Relaxed structures from a DFT study of a stack of monoclinic HfO2(010) between Mo(110) electrodes

They can include metastable forms and reference structures, such as a clean host or a free molecule. Learned potentials proposed many of the starting structures, and made any amorphous part.

A periodic cell (Hf56Mo75O112), relaxed in r2SCAN:
243
Lattice="10.59 0 0 -1.6816 10.0883 0 0.6864 0.2743 29.7696" pbc="T T T"
Mo 3.661 1.61 -0.003
Mo 1.238 3.595 0.026
Mo 6.809 7.62 0.018
Mo 9.139 2.897 0.062
Mo 1.398 6.317 0.112
Mo 1.691 8.9 0.066
Mo 9.001 0.205 0.165
Mo 6.683 5.011 0.158
Mo 4.957 0.587 2.135
Mo 2.732 5.296 2.15
Mo 7.611 1.237 2.169
Mo -0.202 1.92 2.236
Mo 2.46 2.598 2.195
Mo 5.165 3.267 2.153
Mo 7.914 3.96 2.183
Mo -0.031 4.603 2.201
Mo 5.4 5.942 2.181
Mo 8.156 6.68 2.206
Mo 0.254 7.265 2.198
Mo 3.018 7.986 2.153
Mo 5.701 8.651 2.169
Mo 8.441 9.341 2.205
Mo 0.543 9.994 2.179
Mo 8.863 0.241 4.415
Mo 0.99 0.915 4.399
Mo 3.702 1.595 4.371
Mo 6.413 2.27 4.374
Mo 9.112 2.935 4.409
Mo 1.244 3.607 4.391
Mo 3.952 4.283 4.372
Mo 6.66 4.963 4.403
Mo 9.377 5.617 4.427
Mo 1.491 6.278 4.381
Mo 4.215 6.971 4.381
Mo 6.933 7.639 4.383
Mo -0.955 8.317 4.434
Mo 1.764 8.982 4.361
Mo 4.468 9.66 4.395
Mo 2.96 7.952 6.534
Mo 4.939 0.555 6.576
Mo 7.649 1.261 6.584
Mo 10.349 1.912 6.63
Mo 2.517 2.613 6.574
Mo 5.193 3.277 6.594
Mo 7.897 3.952 6.634
Mo 0.013 4.622 6.618
Mo 2.712 5.286 6.575
Mo 5.457 5.979 6.611
Mo 0.284 7.324 6.606
Mo 5.685 8.649 6.637
Mo 8.399 9.317 6.642
Mo 0.546 10.02 6.607
Mo 8.119 6.628 6.689
Mo 1.1 0.918 8.692
Mo 6.356 2.246 8.682
Mo 9.158 2.863 8.742
Mo 4.027 7.029 8.651
Mo 1.778 8.966 8.697
Mo 8.765 0.199 8.808
Mo 3.796 1.67 8.847
Mo 1.378 3.547 8.754
Mo 3.92 4.343 8.805
Mo 9.493 5.612 8.759
Mo -0.946 8.32 8.809
Mo 4.535 9.709 8.776
Mo 6.448 5.036 8.888
Mo 1.407 6.181 8.927
Mo 7.019 7.633 8.924
O 3.477 8.562 10.268
O 6.811 3.487 10.373
O 9.414 4.217 10.374
O 0.448 9.179 10.374
O 9.043 1.48 10.527
O 6.719 6.27 10.677
O 3.57 1.447 10.843
O 1.461 6.471 10.972
Hf 0.018 2.653 11.305
Hf 5.033 7.425 11.255
Hf 5.225 2.554 11.401
Hf -0.308 7.415 11.391
Hf 2.664 4.933 11.606
Hf 7.905 4.761 11.722
Hf 2.105 9.736 11.724
Hf 7.449 9.908 11.777
O 0.264 0.841 12.275
O 5.535 0.754 12.289
O 4.427 5.866 12.319
O 9.648 5.85 12.439
O 1.342 3.551 12.627
O 6.033 8.535 12.666
O 3.971 3.472 12.816
O 0.736 8.477 12.848
O 8.666 8.481 12.785
O 9.268 3.406 12.856
O 6.599 3.478 12.855
O 3.359 8.434 12.941
O 8.134 0.843 13.228
O 2.889 0.788 13.293
O 7.147 5.885 13.279
O 1.96 5.825 13.4
Hf 0.148 4.865 13.902
Hf 5.389 4.873 13.905
Hf 4.696 9.845 13.874
Hf -0.558 9.867 13.869
Hf 2.76 2.561 14.3
Hf 8.032 2.586 14.332
Hf 7.293 7.62 14.309
Hf 2.014 7.608 14.359
O 6.281 1.522 14.937
O 0.987 1.556 14.884
O 5.429 6.647 14.921
O 0.148 6.608 14.956
O 8.696 9.017 15.329
O 1.523 3.951 15.435
O 4.169 3.97 15.358
O 9.469 3.979 15.362
O 3.406 9.032 15.413
O 6.061 9.012 15.403
O 6.804 3.984 15.465
O 0.741 9.018 15.462
O 8.946 1.552 15.843
O 8.107 6.594 15.849
O 3.638 1.567 15.859
O 2.818 6.599 15.927
Hf 0.125 2.584 16.464
Hf 5.417 2.579 16.479
Hf -0.697 7.635 16.486
Hf 4.599 7.625 16.504
Hf 2.836 4.822 16.923
Hf 8.13 4.835 16.916
Hf 2.019 9.884 16.92
Hf 7.314 9.886 16.898
O 10.768 0.823 17.514
O 4.627 5.854 17.541
O 9.904 5.873 17.546
O 5.457 0.841 17.559
O 1.419 3.445 17.948
O 5.884 8.499 17.945
O 4.07 3.445 18.045
O 6.715 3.441 17.961
O 9.366 3.44 18.017
O 0.593 8.489 17.962
O 8.525 8.493 18.019
O 3.239 8.497 18.063
O 8.108 0.822 18.432
O 7.257 5.874 18.441
O 2.819 0.827 18.452
O 1.98 5.864 18.463
Hf 0.201 4.843 19.068
Hf 5.495 4.837 19.08
Hf -0.635 9.887 19.063
Hf 4.656 9.883 19.08
Hf 2.783 2.581 19.516
Hf 8.084 2.58 19.496
Hf 1.942 7.623 19.519
Hf 7.234 7.625 19.501
O 1.017 1.552 20.117
O 0.17 6.598 20.131
O 5.459 6.597 20.138
O 6.32 1.543 20.15
O 9.502 3.977 20.521
O 8.658 9.011 20.516
O 1.568 3.979 20.632
O 4.214 3.975 20.566
O 6.861 3.974 20.625
O 0.714 9.019 20.633
O 3.366 9.018 20.564
O 6.009 9.007 20.637
O 8.975 1.544 21.009
O 8.107 6.588 21.031
O 3.66 1.56 21.058
O 2.813 6.593 21.067
Hf 0.15 2.598 21.655
Hf 5.449 2.589 21.669
Hf -0.72 7.634 21.658
Hf 4.582 7.614 21.687
Hf 2.872 4.843 22.124
Hf 8.149 4.835 22.095
Hf 2.004 9.878 22.1
Hf 7.295 9.883 22.075
O 5.46 0.837 22.735
O 10.768 0.816 22.68
O 4.652 5.856 22.743
O 9.93 5.858 22.69
O 6.757 3.44 23.134
O 9.392 3.422 23.139
O 1.475 3.471 23.135
O 0.551 8.511 23.145
O 3.197 8.492 23.239
O 5.835 8.486 23.175
O 8.487 8.475 23.172
O 4.118 3.455 23.264
O 8.105 0.788 23.613
O 2.885 0.785 23.689
O 2.027 5.887 23.694
O 7.295 5.872 23.676
Hf 0.216 4.875 24.232
Hf -0.704 9.899 24.244
Hf 5.541 4.824 24.299
Hf 4.595 9.897 24.266
Hf 2.854 2.562 24.688
Hf 8.174 2.553 24.657
Hf 1.854 7.66 24.713
Hf 7.188 7.656 24.688
O 1.08 1.601 25.169
O 0.092 6.644 25.245
O 6.419 1.501 25.364
O 5.41 6.59 25.355
O 9.532 3.999 25.573
O 8.525 9.066 25.644
O 6.941 3.887 25.786
O 4.318 4.031 25.839
O 3.234 9.061 25.774
O 1.626 3.932 25.901
O 0.564 8.983 25.874
O 5.878 8.985 25.891
O 9.25 1.49 26.092
O 3.885 1.672 26.246
O 2.692 6.654 26.337
O 7.995 6.685 26.31
Hf 4.45 7.663 26.805
Hf 0.348 2.561 26.894
Hf 9.736 7.687 26.87
Hf 5.697 2.561 26.993
Hf 8.298 4.83 27.161
Hf 2.972 4.853 27.201
Hf 1.568 10.141 27.235
Hf 7.003 10.055 27.218
O 1.511 1.026 27.606
O 10.048 5.828 27.629
O 7.217 1.322 27.916
O 9.348 3.26 27.927
O 4.544 5.994 28.057
O 6.652 4.102 28.294
O 8.526 9.06 28.305
O 4.965 0.344 28.387
Mo 1.717 1.289 29.638
Mo 10.068 6.017 29.621
Mo 5.046 9.988 29.558
Mo 4.582 4.484 29.663
Mo 4.997 7.296 29.713
Mo -0.277 8.578 29.702
Mo 7.183 2.493 29.755
